Relaxed crystal structures

Ho3Ru2Ge3 (Cmcm), relaxed in r2SCAN+rVV10:
{"group": "Cmcm", "cell": {"a": 4.217, "b": 10.699, "c": 13.789}, "sites": [["Ho", "4c", 0, 0.1464, 0.25], ["Ho", "8f", 0, 0.4213, 0.1128], ["Ru", "8f", 0, 0.2866, 0.5823], ["Ge", "4c", 0, 0.8365, 0.25], ["Ge", "8f", 0, 0.1158, 0.0406]]}

Ho3Rh2Ge3 (Cmcm), relaxed in r2SCAN+rVV10:
{"group": "Cmcm", "cell": {"a": 4.245, "b": 10.384, "c": 14.066}, "sites": [["Ho", "4c", 0, 0.1439, 0.25], ["Ho", "8f", 0, 0.4165, 0.1102], ["Rh", "8f", 0, 0.2962, 0.5985], ["Ge", "4c", 0, 0.8451, 0.25], ["Ge", "8f", 0, 0.1184, 0.0371]]}

Hf3Ni2Ge3 (Cmcm), relaxed in r2SCAN+rVV10:
{"group": "Cmcm", "cell": {"a": 3.888, "b": 9.862, "c": 13.129}, "sites": [["Hf", "4c", 0, 0.1367, 0.25], ["Hf", "8f", 0, 0.427, 0.1171], ["Ni", "8f", 0, 0.2812, 0.5953], ["Ge", "4c", 0, 0.8469, 0.25], ["Ge", "8f", 0, 0.1174, 0.0409]]}

Cs3Pt2Ge2Cl (Cmcm), relaxed in r2SCAN+rVV10:
{"group": "Cmcm", "cell": {"a": 4.492, "b": 13.476, "c": 18.529}, "sites": [["Cs", "4c", 0, 0.3146, 0.25], ["Cs", "8f", 0, 0.5536, 0.1105], ["Pt", "8f", 0, 0.2813, 0.0391], ["Cl", "4c", 0, 0.0356, 0.25], ["Ge", "8f", 0, 0.8241, 0.0694]]}

Cs3Pt2Ge2Br (Cmcm), relaxed in r2SCAN+rVV10:
{"group": "Cmcm", "cell": {"a": 4.5, "b": 13.606, "c": 18.856}, "sites": [["Cs", "4c", 0, 0.3122, 0.25], ["Cs", "8f", 0, 0.5509, 0.1046], ["Pt", "8f", 0, 0.2795, 0.0391], ["Br", "4c", 0, 0.0357, 0.25], ["Ge", "8f", 0, 0.82, 0.07]]}

Cs3Pt2Ge2I (Cmcm), relaxed in r2SCAN+rVV10:
{"group": "Cmcm", "cell": {"a": 4.498, "b": 13.881, "c": 19.374}, "sites": [["Cs", "4c", 0, 0.3118, 0.25], ["Cs", "8f", 0, 0.5493, 0.0968], ["Pt", "8f", 0, 0.278, 0.0379], ["I", "4c", 0, 0.0382, 0.25], ["Ge", "8f", 0, 0.8165, 0.0701]]}

Cs3Pd2Ge2Br (Cmcm), relaxed in r2SCAN+rVV10:
{"group": "Cmcm", "cell": {"a": 4.543, "b": 13.587, "c": 18.863}, "sites": [["Cs", "4c", 0, 0.314, 0.25], ["Cs", "8f", 0, 0.55, 0.1052], ["Pd", "8f", 0, 0.2798, 0.0384], ["Br", "4c", 0, 0.0388, 0.25], ["Ge", "8f", 0, 0.8187, 0.0684]]}

Cs3Pt2Ge2Br (Cmcm), relaxed in r2SCAN:
{"group": "Cmcm", "cell": {"a": 4.506, "b": 13.853, "c": 19.178}, "sites": [["Cs", "4c", 0, 0.3141, 0.25], ["Cs", "8f", 0, 0.551, 0.1046], ["Pt", "8f", 0, 0.2801, 0.0376], ["Br", "4c", 0, 0.0372, 0.25], ["Ge", "8f", 0, 0.8188, 0.0694]]}

Cs3Pt2AuGe2 (Cmcm), relaxed in r2SCAN+rVV10:
{"group": "Cmcm", "cell": {"a": 4.495, "b": 13.553, "c": 18.629}, "sites": [["Cs", "4c", 0, 0.3003, 0.25], ["Cs", "8f", 0, 0.5501, 0.1061], ["Pt", "8f", 0, 0.2795, 0.0394], ["Au", "4c", 0, 0.0177, 0.25], ["Ge", "8f", 0, 0.8209, 0.0709]]}

Cs3Pt2Ge2Br (Pmmn), relaxed in r2SCAN+rVV10:
{"group": "Pmmn", "origin": 2, "cell": {"a": 4.48, "b": 18.978, "c": 6.667}, "sites": [["Cs", "2a", 0.25, 0.25, 0.1006], ["Cs", "4e", 0.25, 0.1028, 0.5905], ["Pt", "4e", 0.25, 0.0359, 0.0708], ["Ge", "4e", 0.25, 0.9223, 0.8907], ["Br", "2b", 0.25, 0.75, 0.382]]}

Cs3Pt2Ge2Br (F-43m), relaxed in r2SCAN+rVV10:
{"group": "F-43m", "cell": {"a": 14.801}, "sites": [["Cs", "24g", 0.0058, 0.25, 0.25], ["Pt", "16e", 0.0747, 0.0747, 0.0747], ["Ge", "16e", 0.9123, 0.9123, 0.9123], ["Br", "4c", 0.25, 0.25, 0.25], ["Br", "4d", 0.75, 0.75, 0.75]]}

Cs3Pt2Ge2Cl (Pmmn), relaxed in r2SCAN+rVV10:
{"group": "Pmmn", "origin": 2, "cell": {"a": 4.466, "b": 18.549, "c": 6.725}, "sites": [["Cs", "2a", 0.25, 0.25, 0.0848], ["Cs", "4e", 0.25, 0.1089, 0.5966], ["Pt", "4e", 0.25, 0.0351, 0.0747], ["Ge", "4e", 0.25, 0.9232, 0.8769], ["Cl", "2b", 0.25, 0.75, 0.3362]]}

Cs2PtGe (Cmcm), relaxed in r2SCAN+rVV10:
{"group": "Cmcm", "cell": {"a": 4.487, "b": 21.233, "c": 16.409}, "sites": [["Cs", "4c", 0, 0.1636, 0.25], ["Cs", "4c", 0, 0.3543, 0.25], ["Cs", "8f", 0, 0.6072, 0.0089], ["Pt", "8f", 0, 0.2424, 0.0512], ["Ge", "8f", 0, 0.7663, 0.1006]]}
